Relaxed point defects in ErVO4 (I41/a)

Each is one defect in a periodic cell, named by the atoms that it adds and removes. Nearby atoms may have rearranged, and its site needn't be the most stable one. Unless it was free, the lattice is the bulk crystal's, which may come from another functional.

One interstitial Br atom (BrEr10O40V10, charge -1), loosely relaxed in r2SCAN:
61
Lattice="7.484 2.4947 -5.5294 -2.4947 7.484 -5.5294 7.484 2.4947 5.5294" pbc="T T T"
O 4.116 7.451 -7.814
O 5.768 10.091 -7.788
Er 7.553 6.305 -7.031
V 4.953 8.759 -6.984
O 1.22 8.012 -5.972
O 6.154 8.036 -6.017
O 3.755 9.473 -6.008
O 8.649 9.299 -5.913
O 5.745 5.403 -5.324
O 1.149 5.432 -5.086
O 3.453 6.922 -5
O -1.309 6.969 -4.952
O 11.159 10.518 -4.936
Br 7.819 6.466 -4.367
V 10.184 6.194 -4.334
Er 2.474 3.758 -4.175
V 4.786 6.23 -4.171
Er 7.554 3.712 -4.102
V -0.014 6.216 -4.078
Er 2.494 8.708 -4.074
Er 7.257 8.969 -4.052
V 9.942 11.26 -4.003
O 9.59 4.831 -3.37
O 10.587 7.574 -3.396
O 0.726 7.531 -3.263
O 5.492 7.559 -3.29
O 5.777 2.577 -3.179
O 4.167 4.926 -3.219
O -0.883 4.995 -3.159
O 9.071 9.998 -3.15
O 1.611 5.156 -2.565
O 13.213 7.46 -2.371
O 3.259 2.506 -2.311
O 6.757 5.048 -2.193
O 3.074 7.526 -2.162
O 6.589 9.927 -2.212
O 11.871 4.979 -2.143
O 8.071 7.597 -2.072
V 2.485 1.228 -1.414
Er 4.992 3.806 -1.369
Er 10.072 3.751 -1.389
Er 9.881 8.725 -1.389
V 2.468 6.087 -1.314
V 12.509 6.322 -1.268
Er 4.869 8.671 -1.313
V 7.454 6.273 -1.174
O 4.064 5.741 -0.6
O 11.032 6.955 -0.58
O 1.23 1.921 -0.5
O 2.227 4.271 -0.479
O 8.848 5.475 -0.499
O 13.831 5.518 -0.426
O 6.162 7.075 -0.337
O 6.314 4.61 0.434
O 8.752 3.117 0.481
O 11.24 4.489 0.522
O 4.185 3.056 0.582
V 7.459 3.8 1.409
Er 4.939 6.273 1.407
O 6.74 2.48 2.234
O 8.256 5.063 2.31

One interstitial Br atom (BrEr10O40V10, charge +1), loosely relaxed in r2SCAN:
61
Lattice="7.484 2.4947 -5.5294 -2.4947 7.484 -5.5294 7.484 2.4947 5.5294" pbc="T T T"
Br 5.731 9.374 -7.893
O 4.204 7.106 -7.605
Er 7.571 6.218 -6.968
V 4.626 7.956 -6.2
O 1.327 7.922 -6.009
O 8.722 9.502 -6.037
O 3.695 9.375 -5.925
O 6.287 7.8 -5.827
O -1.163 7.057 -5.171
O 1.323 5.44 -5.059
O 6.23 5.441 -5.06
O 8.712 7.011 -5.099
O 3.781 6.972 -4.958
O 11.334 10.494 -4.997
V 10.003 6.227 -4.254
Er 7.491 3.839 -4.232
V 0.063 6.265 -4.243
Er 7.545 8.804 -4.173
V 9.999 11.235 -4.179
Er 2.535 3.717 -4.14
Er 2.461 8.767 -4.081
V 5.199 6.153 -3.894
O 5.705 2.57 -3.317
O -0.755 4.982 -3.298
O 9.265 4.984 -3.323
O 0.791 7.517 -3.308
O 10.703 7.461 -3.279
O 5.714 7.671 -3.257
O 4.182 4.949 -3.207
O 9.306 9.956 -3.249
O 6.468 5.364 -2.515
O 3.29 2.497 -2.276
O 1.75 4.971 -2.308
O 11.738 4.966 -2.282
O 3.271 7.517 -2.259
O 13.271 7.485 -2.319
O 8.136 7.552 -2.319
O 6.783 10.005 -2.312
O 7.681 3.53 -1.925
V 2.553 1.241 -1.361
Er 5.122 3.688 -1.405
Er 9.986 3.846 -1.362
V 2.516 6.228 -1.385
V 12.494 6.248 -1.399
V 7.435 6.303 -1.379
Er 9.85 8.559 -1.416
Er 5 8.789 -1.385
O 8.773 5.582 -0.55
O 1.253 2.041 -0.502
O 3.794 5.475 -0.487
O 13.761 5.491 -0.49
O 11.221 6.984 -0.499
O 6.225 7.057 -0.436
O 3.833 2.985 0.421
O 6.276 4.522 0.398
O 8.803 3.011 0.49
O 11.187 4.485 0.46
V 7.515 3.752 1.359
Er 4.984 6.176 1.365
O 8.256 5.049 2.232
O 6.746 2.51 2.278

One interstitial Br atom (BrEr10O40V10, charge +3), loosely relaxed in r2SCAN:
61
Lattice="7.484 2.4947 -5.5294 -2.4947 7.484 -5.5294 7.484 2.4947 5.5294" pbc="T T T"
Br 5.178 9.011 -8.359
O 4.2 7.002 -7.574
Er 7.543 6.334 -6.985
V 4.617 7.967 -6.183
O 6.298 8.051 -5.977
O 3.69 9.383 -5.965
O 8.746 9.557 -5.994
O 1.227 7.772 -5.85
O 6.186 5.606 -5.084
O 8.653 7.054 -5.097
O -1.216 7.174 -5.124
O 1.317 5.383 -5.027
O 11.279 10.462 -4.95
O 3.822 7.004 -4.909
V 0.212 6.525 -4.386
Er 7.544 4.035 -4.316
V 9.993 6.277 -4.298
Er 7.491 8.804 -4.157
Er 2.51 3.712 -4.125
V 9.931 11.161 -4.14
Er 2.522 8.825 -4.048
V 5.163 6.135 -3.836
O 9.284 5.102 -3.298
O 10.727 7.452 -3.296
O 4.205 4.854 -3.19
O -0.782 5.377 -3.212
O 0.819 7.602 -3.232
O 5.74 7.613 -3.188
O 9.26 9.893 -3.221
O 5.818 2.408 -3.136
O 6.542 5.172 -2.487
O 8.278 3.062 -2.416
O 3.319 2.383 -2.291
O 1.761 5.001 -2.299
O 11.816 4.975 -2.25
O 8.119 7.53 -2.318
O 13.298 7.506 -2.321
O 3.308 7.478 -2.236
O 6.768 10.024 -2.249
Er 4.991 3.693 -1.356
Er 10.08 3.864 -1.357
V 7.406 6.276 -1.394
V 12.529 6.282 -1.372
Er 9.84 8.475 -1.411
V 2.533 1.235 -1.297
V 2.504 6.239 -1.349
Er 4.984 8.796 -1.343
O 1.243 2.144 -0.552
O 8.717 5.523 -0.583
O 11.22 6.969 -0.484
O 3.751 5.428 -0.432
O 13.78 5.543 -0.427
O 6.201 7.035 -0.42
O 3.782 2.904 0.393
O 6.243 4.459 0.388
O 8.821 3.091 0.502
O 11.227 4.521 0.509
Er 4.99 6.09 1.333
V 7.524 3.789 1.37
O 8.194 5.156 2.213
O 6.812 2.501 2.286

One interstitial Br atom (BrEr10O40V10, charge +5), loosely relaxed in r2SCAN:
61
Lattice="7.484 2.4947 -5.5294 -2.4947 7.484 -5.5294 7.484 2.4947 5.5294" pbc="T T T"
O 4.201 7.539 -7.808
O 5.809 9.955 -7.819
V 5.018 8.737 -6.878
Er 7.486 6.176 -6.826
O 8.845 9.29 -6.227
O 1.268 7.968 -5.951
O 3.76 9.566 -6.008
O 6.238 7.919 -5.925
O 1.29 5.418 -5.058
O 3.707 7.055 -5.066
O 6.257 5.478 -4.971
O -1.26 7.003 -4.966
Br 9.973 8.711 -5.043
O 8.923 7.077 -4.889
O 11.054 10.42 -4.905
Er 2.399 3.596 -4.199
V 0.022 6.179 -4.187
V 4.976 6.297 -4.192
Er 2.587 8.864 -4.2
Er 7.482 3.743 -4.117
Er 7.181 8.696 -3.994
V 10.184 6.068 -3.9
V 9.81 11.381 -3.933
O 9.08 9.838 -3.351
O 10.881 7.605 -3.31
O 5.728 2.681 -3.242
O 9.226 4.819 -3.226
O 3.915 5.225 -3.161
O 5.627 7.476 -3.152
O -0.65 5.004 -3.15
O 1.071 7.244 -3.146
O 11.565 5.164 -2.458
O 3.392 2.315 -2.447
V 2.504 6.224 -2.353
O 1.701 4.694 -2.276
O 6.654 5.017 -2.292
O 8.255 7.435 -2.273
O 3.279 7.77 -2.272
O 13.222 7.571 -2.17
O 6.733 9.902 -2.165
V 2.509 1.224 -1.351
Er 9.947 3.711 -1.38
Er 5.024 3.763 -1.383
V 12.454 6.269 -1.363
V 7.444 6.233 -1.345
Er 9.974 8.729 -1.349
Er 4.984 8.795 -1.295
O 3.622 5.652 -0.718
O 1.279 2.034 -0.457
O 8.71 5.404 -0.483
O 13.688 5.469 -0.472
O 11.206 6.995 -0.421
O 6.23 7.056 -0.39
O 3.738 3.023 0.43
O 11.233 4.458 0.425
O 8.838 2.982 0.476
O 6.126 4.514 0.478
V 7.48 3.745 1.29
Er 5.273 6.293 1.53
O 6.802 2.515 2.272
O 8.156 4.971 2.274

One interstitial Br atom (BrEr10O40V10, atomic moments summing to 0.9 μB), loosely relaxed in r2SCAN:
61
Lattice="7.484 2.4947 -5.5294 -2.4947 7.484 -5.5294 7.484 2.4947 5.5294" pbc="T T T"
Br 5.714 9.389 -7.903
O 4.226 7.101 -7.601
Er 7.524 6.193 -6.926
V 4.647 7.949 -6.171
O 1.327 7.921 -6.005
O 8.74 9.512 -6.04
O 6.34 7.817 -5.871
O 3.702 9.377 -5.916
O -1.162 7.061 -5.175
O 1.319 5.44 -5.051
O 6.251 5.428 -5.103
O 8.731 7.016 -5.09
O 3.739 6.973 -4.98
O 11.336 10.483 -5.008
Er 7.446 3.886 -4.248
V 10.012 6.225 -4.245
V 0.053 6.264 -4.242
Er 7.531 8.788 -4.172
V 9.998 11.223 -4.191
Er 2.541 3.724 -4.124
Er 2.473 8.755 -4.088
V 5.174 6.174 -3.858
O 5.706 2.546 -3.322
O -0.76 4.984 -3.296
O 9.263 4.986 -3.314
O 0.792 7.517 -3.306
O 10.711 7.461 -3.274
O 5.72 7.747 -3.29
O 9.313 9.948 -3.252
O 4.171 4.876 -3.217
O 6.476 5.394 -2.496
O 3.292 2.486 -2.272
O 1.726 4.961 -2.285
O 11.742 4.957 -2.274
O 3.288 7.493 -2.274
O 13.262 7.463 -2.342
O 8.156 7.571 -2.303
O 6.786 10.017 -2.313
O 7.654 3.542 -1.938
V 2.553 1.241 -1.352
Er 5.122 3.7 -1.427
Er 9.98 3.848 -1.362
V 2.518 6.215 -1.39
V 12.5 6.246 -1.388
V 7.443 6.319 -1.375
Er 9.881 8.578 -1.398
Er 5.017 8.777 -1.405
O 1.262 2.043 -0.491
O 3.796 5.47 -0.482
O 13.766 5.46 -0.502
O 8.771 5.575 -0.544
O 11.206 6.966 -0.509
O 6.229 7.069 -0.423
O 3.837 2.98 0.424
O 6.266 4.53 0.398
O 8.799 3.011 0.487
O 11.18 4.481 0.464
V 7.509 3.76 1.353
Er 4.981 6.184 1.371
O 8.247 5.047 2.24
O 6.737 2.528 2.277

One interstitial Br atom (BrEr10O40V10, charge +2, atomic moments summing to 0.9 μB), loosely relaxed in r2SCAN:
61
Lattice="7.484 2.4947 -5.5294 -2.4947 7.484 -5.5294 7.484 2.4947 5.5294" pbc="T T T"
Br 5.787 9.367 -7.812
O 4.167 7.122 -7.619
Er 7.585 6.226 -6.988
V 4.555 7.917 -6.188
O 1.283 7.883 -5.966
O 3.653 9.344 -5.963
O 8.73 9.514 -6.038
O 6.288 7.887 -5.929
O 1.317 5.421 -5.072
O 6.21 5.519 -5.092
O 8.692 7.007 -5.1
O -1.244 7.067 -5.054
O 11.324 10.489 -5.004
O 3.776 6.952 -4.938
Er 7.471 3.885 -4.269
V 9.988 6.223 -4.257
V 0.086 6.274 -4.251
Er 7.551 8.82 -4.176
V 10.017 11.234 -4.156
Er 2.536 3.712 -4.136
Er 2.451 8.776 -4.074
V 5.202 6.135 -3.86
O 5.783 2.546 -3.292
O -0.762 5.024 -3.288
O 9.262 4.972 -3.317
O 0.795 7.506 -3.288
O 10.702 7.453 -3.289
O 5.723 7.663 -3.273
O 4.189 4.912 -3.201
O 9.299 9.953 -3.244
O 6.49 5.308 -2.535
O 3.305 2.469 -2.287
O 1.755 4.98 -2.318
O 11.763 4.979 -2.292
O 3.285 7.51 -2.268
O 8.128 7.527 -2.345
O 13.269 7.514 -2.333
O 6.78 9.983 -2.275
O 7.744 3.481 -1.854
V 2.552 1.237 -1.352
Er 5.078 3.684 -1.405
V 2.518 6.232 -1.386
V 7.433 6.29 -1.391
V 12.5 6.276 -1.41
Er 9.822 8.533 -1.437
Er 4.988 8.799 -1.379
Er 10.062 3.885 -1.342
O 8.765 5.578 -0.558
O 1.247 2.039 -0.509
O 3.791 5.47 -0.489
O 13.769 5.529 -0.498
O 11.213 6.986 -0.513
O 6.227 7.061 -0.456
O 3.811 2.971 0.41
O 6.277 4.507 0.379
O 8.825 3.038 0.501
O 11.23 4.509 0.475
Er 4.982 6.17 1.344
V 7.52 3.763 1.357
O 8.253 5.064 2.233
O 6.76 2.502 2.257

One interstitial Br atom (BrEr10O40V10, charge +4, atomic moments summing to 0.9 μB), loosely relaxed in r2SCAN:
61
Lattice="7.484 2.4947 -5.5294 -2.4947 7.484 -5.5294 7.484 2.4947 5.5294" pbc="T T T"
Br 5.18 8.999 -8.51
O 4.235 7.034 -7.549
Er 7.53 6.343 -6.998
V 4.614 7.929 -6.115
O 6.301 8.103 -6.039
O 3.688 9.346 -6.017
O 8.802 9.575 -5.942
O 1.169 7.753 -5.815
O 6.158 5.635 -5.095
O 8.642 7.028 -5.083
O -1.266 7.198 -5.071
O 1.327 5.388 -5.023
O 3.806 7.008 -4.861
O 11.355 10.455 -4.871
V 0.245 6.553 -4.412
Er 7.517 4.079 -4.321
V 9.985 6.262 -4.283
Er 7.499 8.803 -4.163
Er 2.512 3.713 -4.119
V 9.927 11.158 -4.147
Er 2.514 8.849 -4.031
V 5.184 6.123 -3.791
O 9.282 5.054 -3.298
O -0.818 5.373 -3.274
O 10.718 7.451 -3.292
O 5.843 2.437 -3.195
O 4.189 4.857 -3.172
O 0.828 7.568 -3.202
O 5.746 7.625 -3.191
O 9.265 9.915 -3.2
O 6.537 5.176 -2.502
O 8.242 2.975 -2.362
O 3.337 2.374 -2.307
O 1.738 5.014 -2.295
O 8.124 7.532 -2.319
O 13.289 7.508 -2.32
O 11.805 4.981 -2.247
O 3.314 7.493 -2.217
O 6.765 10.024 -2.236
Er 4.992 3.687 -1.368
V 7.413 6.278 -1.395
V 12.519 6.287 -1.367
Er 9.844 8.471 -1.419
V 2.52 1.255 -1.307
Er 10.084 3.857 -1.346
V 2.514 6.236 -1.348
Er 4.978 8.805 -1.348
O 1.227 2.144 -0.571
O 8.722 5.527 -0.587
O 11.215 6.98 -0.478
O 3.757 5.425 -0.439
O 13.773 5.548 -0.429
O 6.214 7.04 -0.426
O 3.773 2.905 0.386
O 6.259 4.435 0.36
O 8.841 3.096 0.502
O 11.238 4.528 0.5
Er 5.01 6.04 1.318
V 7.535 3.787 1.362
O 8.187 5.159 2.209
O 6.817 2.495 2.266
